Relaxed surfaces of Sc4SbSe2 (Cmcm)

Miller indices refer to the conventional cell with roughly a = 3.9 Å, b = 12.6 Å, c = 12.8 Å. A slab's termination, or an adsorbate's site, needn't be the most stable one. Unless it was free, the lattice is the bulk crystal's, which may come from another functional.

A (116) slab (12 Sb, 48 Sc and 24 Se atoms), relaxed in r2SCAN:
84
Lattice="6.585 0 0 0.3587 25.7201 0 0 0 26.0138" pbc="T T F"
Sb 1.499 1.146 7.584
Se 3.57 21.468 7.706
Sc 2.653 23.995 7.674
Se 5.585 4.743 8.179
Se 3.125 7.852 8.158
Sc 5.386 0.045 8.387
Sc 3.548 3.045 8.478
Sc 5.333 9.277 8.522
Sb 0.658 11.643 8.74
Sc 3.787 11.984 8.679
Se 5.537 16.704 8.735
Sc 0.911 6.533 8.897
Sc 4.631 19.232 8.976
Sc 1.548 20.819 9.407
Sc 6.456 14.345 9.496
Se 2.292 18.28 9.542
Sc 0.186 2.83 9.707
Sb 0.545 23.649 9.657
Sc 4.39 6.282 10.044
Se 2.219 4.606 10.136
Sc 4.404 22.538 10.062
Sc 2.439 9.508 10.169
Sc 2.619 25.681 10.239
Se 4.472 1.531 10.337
Se 4.351 13.544 10.735
Sc 3.671 16.262 10.697
Sb 6.495 8.27 11.016
Sc 6.746 17.574 11.027
Sc 5.531 11.089 11.263
Sb 5.953 20.397 11.338
Se 1.283 15.151 11.507
Sc 5.976 25.414 11.82
Sc 3.275 19.322 11.914
Se 1.016 1.504 12.017
Sc 3.208 3.023 12.073
Sc 1.479 22.444 12.14
Se 3.649 24.033 12.104
Sc 1.385 6.036 12.227
Se 3.308 10.319 12.542
Sc 2.423 12.903 12.459
Sb 5.217 5.093 12.746
Sc 5.67 14.348 12.924
Sc 4.387 7.904 13.09
Sb 4.84 17.159 13.268
Se 6.748 11.933 13.472
Sc 1.049 9.349 13.555
Sc 2.087 16.216 13.787
Sc 6.849 19.229 13.94
Se 6.766 23.94 13.91
Sc 2.352 25.528 13.873
Se 2.456 20.748 13.996
Sc 0.197 2.93 14.099
Sc 4.44 22.558 14.194
Se 2.189 7.101 14.507
Sb 4.104 1.855 14.676
Sc 4.526 11.163 14.751
Sc 3.311 4.678 14.987
Sb 3.562 13.982 14.998
Sc 6.386 5.99 15.317
Se 5.706 8.708 15.279
Se 5.585 20.721 15.677
Sc 1.033 12.744 15.845
Sc 1.211 22.291 15.775
Se 1.253 17.646 15.878
Sc 5.667 15.97 15.97
Sc 6.012 25.434 15.952
Sc 3.286 19.422 16.307
Sb 3.285 24.323 16.357
Se 1.18 3.972 16.471
Sc 3.601 7.907 16.518
Sc 1.924 1.434 16.607
Sc 5.426 3.02 17.038
Sc 2.561 15.719 17.117
Se 4.52 5.548 17.279
Sc 6.27 10.268 17.335
Sb 2.814 10.609 17.274
Sc 4.724 12.975 17.492
Sc 6.509 19.207 17.536
Sc 4.671 22.207 17.627
Se 4.472 17.509 17.835
Se 0.347 14.4 17.856
Se 6.487 0.784 18.308
Sc 1.178 23.977 18.34
Sb 1.973 21.106 18.43

A (011) slab (6 Sb, 24 Sc and 12 Se atoms), relaxed in r2SCAN with the first 17 atoms held:
42
Lattice="3.9041 0 0 0 17.8676 0 0 0 28.6424" pbc="T T F"
Sb 1.952 3.092 11.917
Sc 0 5.364 11.947
Sc 0 14.607 12.259
Se 1.952 7.132 12.532
Sc 0 8.855 13.224
Sc 1.952 17.788 13.224
Se 1.952 10.577 13.917
Sc 0 3.102 14.19
Sc 0 12.345 14.502
Sb 1.952 14.617 14.532
Sc 1.952 6.018 14.869
Se 0 0.598 14.952
Se 1.952 3.671 15.963
Sc 0 16.119 16.047
Sb 0 7.519 16.383
Sc 1.952 9.792 16.414
Sc 1.952 1.167 16.726
Sc 1.952 0.961 7.59
Sb 0 16.638 7.616
Se 0 2.827 7.751
Sc 0 13.966 8.749
Sc 1.952 4.199 9.192
Se 0 6.139 9.265
Sc 1.952 16.591 9.818
Sc 1.952 7.88 10.053
Sc 0 1.62 10.24
Sb 0 10.008 10.227
Se 1.952 14.017 10.477
Sc 1.952 11.612 11.532
Se 0 17.179 11.552
Se 0 11.565 17.087
Sc 1.952 13.495 17.216
Sc 0 3.695 17.864
Se 0 14.795 18.594
Sc 1.952 7.191 18.698
Sc 1.952 16.567 18.768
Sb 0 0.902 18.914
Sc 0 9.652 18.936
Se 1.952 4.724 19.355
Sc 1.952 2.401 20.452
Se 0 7.658 20.574
Sc 0 5.023 21.094

A (011) slab (10 Sb, 40 Sc and 20 Se atoms), relaxed in r2SCAN with the first 17 atoms held:
70
Lattice="3.9041 0 0 0 17.8676 0 0 0 37.5759" pbc="T T F"
Sb 0 7.519 16.383
Sc 1.952 9.792 16.414
Sc 1.952 1.167 16.726
Se 0 11.56 16.999
Sc 0 4.348 17.691
Sc 1.952 13.282 17.691
Se 0 15.004 18.383
Sc 1.952 7.529 18.656
Sb 0 1.177 18.999
Sc 1.952 16.772 18.968
Sc 0 10.445 19.336
Se 1.952 5.025 19.419
Se 0 8.098 20.43
Sc 1.952 2.678 20.513
Sb 1.952 11.946 20.85
Sc 0 14.219 20.88
Sc 0 5.594 21.192
Sc 1.952 0.824 7.701
Se 0 2.754 7.765
Sb 0 16.451 7.798
Sc 1.952 4.336 9.05
Se 0 6.336 8.983
Sc 0 13.656 9.053
Sb 0 10.378 9.815
Sc 1.952 8.117 9.867
Sc 1.952 16.687 10.011
Sc 0 1.779 10.32
Se 1.952 14.156 10.665
Sc 1.952 11.694 11.497
Sc 0 5.564 11.598
Se 0 17.368 11.717
Sb 1.952 3.382 11.841
Se 1.952 7.278 12.384
Sc 0 14.781 12.423
Sc 0 9.163 12.604
Sc 1.952 17.325 13.587
Se 1.952 10.529 13.874
Sc 0 3.242 14.106
Sc 0 12.281 14.484
Sc 1.952 6.079 14.727
Sb 1.952 14.511 14.664
Se 0 0.719 14.949
Se 1.952 3.726 15.916
Sc 0 16.173 16.062
Se 1.952 15.99 21.481
Sc 1.952 9.137 21.95
Sc 0 17.497 22.601
Se 1.952 1.518 22.825
Sc 0 11.762 23.111
Sb 1.952 5.473 23.429
Sc 0 3.269 23.598
Se 0 9.18 23.819
Sc 1.952 14.859 23.853
Se 1.952 12.45 24.844
Sc 0 6.879 25.191
Sc 1.952 0.789 25.352
Sb 0 16.435 25.435
Sc 1.952 9.887 25.538
Se 0 2.496 26.154
Sc 1.952 4.425 26.2
Sc 0 12.396 26.746
Se 0 5.642 27.729
Sb 0 9.607 27.736
Sc 1.952 15.982 27.691
Sc 1.952 7.426 27.784
Sc 0 0.567 27.954
Se 1.952 13.477 28.221
Sc 1.952 11.124 29.275
Se 0 16.393 29.558
Sc 0 13.736 29.978
